Relaxed point defects in Zr5MoN6 (C2/m)

Each is one defect in a periodic cell, named by the atoms that it adds and removes. Nearby atoms may have rearranged, and its site needn't be the most stable one. Unless it was free, the lattice is the bulk crystal's, which may come from another functional.

One N vacancy (Mo6N35Zr30), relaxed in r2SCAN:
71
Lattice="-3.681 0 10.4563 -10.1923 -4.8318 5.2173 20.3846 0 -10.4346" pbc="T T T"
N 18.499 0 -9.109
Mo 16.625 0 -7.654
N 14.744 0 -6.509
Zr 15.802 -1.54 -5.254
Zr 10.177 -1.562 -5.195
Zr 12.994 0 -5.207
Zr 18.547 0 -5.233
N 11.128 -3.191 -3.923
N 8.312 -1.622 -3.937
N 13.908 -1.626 -3.915
N 11.184 0 -3.922
N 16.655 0 -3.859
Zr 9.277 -3.227 -2.622
Zr 6.5 -1.613 -2.625
Zr 12.048 -1.631 -2.597
Mo 9.321 0 -2.611
Mo 14.771 0 -2.471
N 7.437 -3.155 -1.295
N 4.65 -1.649 -1.287
N 10.217 -1.632 -1.274
N 7.416 0 -1.303
N 12.901 0 -1.277
Zr -0.016 -3.27 0.022
Zr 5.609 -3.292 -0.037
Zr 8.35 -1.579 0.005
Zr 2.777 -1.54 0.007
Zr 13.936 -1.549 -0.012
Zr 0.018 0 0.022
Zr 5.575 0 -0.014
Zr 11.131 0 -0.007
N -1.88 -3.21 1.28
N 3.715 -3.205 1.302
N 9.263 -3.181 1.324
N 0.935 -1.641 1.295
N 6.484 -1.646 1.286
N 12.065 -1.612 1.317
N 3.772 0 1.295
N 9.331 0 1.288
Zr -3.692 -3.219 2.593
Zr 1.855 -3.201 2.62
Zr 7.445 -3.239 2.611
Zr -0.915 -1.605 2.595
Zr 4.662 -1.604 2.613
Zr 10.206 -1.618 2.617
Mo 1.927 0 2.604
Mo 7.464 0 2.586
N -5.543 -3.183 3.93
N 0.025 -3.2 3.943
N 5.617 -3.183 3.946
N -2.755 -1.677 3.922
N 2.814 -1.648 3.927
N 5.569 0 3.937
N 8.374 -1.634 3.961
Zr -7.416 -3.292 5.224
Zr -1.842 -3.253 5.222
Zr 3.743 -3.283 5.205
Zr 0.92 -1.546 5.225
Zr 3.675 0 5.196
N -3.709 -3.186 6.503
N 1.873 -3.219 6.535
N -0.929 -1.651 6.541
N 1.891 0 6.545
Zr -5.53 -3.227 7.83
Zr 0.013 -3.214 7.835
Zr -2.748 -1.593 7.829
Mo 0.028 0 7.887
N -7.378 -3.184 9.144
N -1.851 0 9.133
N -1.819 -3.198 9.179
N -4.575 -1.649 9.163
Zr -9.272 -3.286 10.442
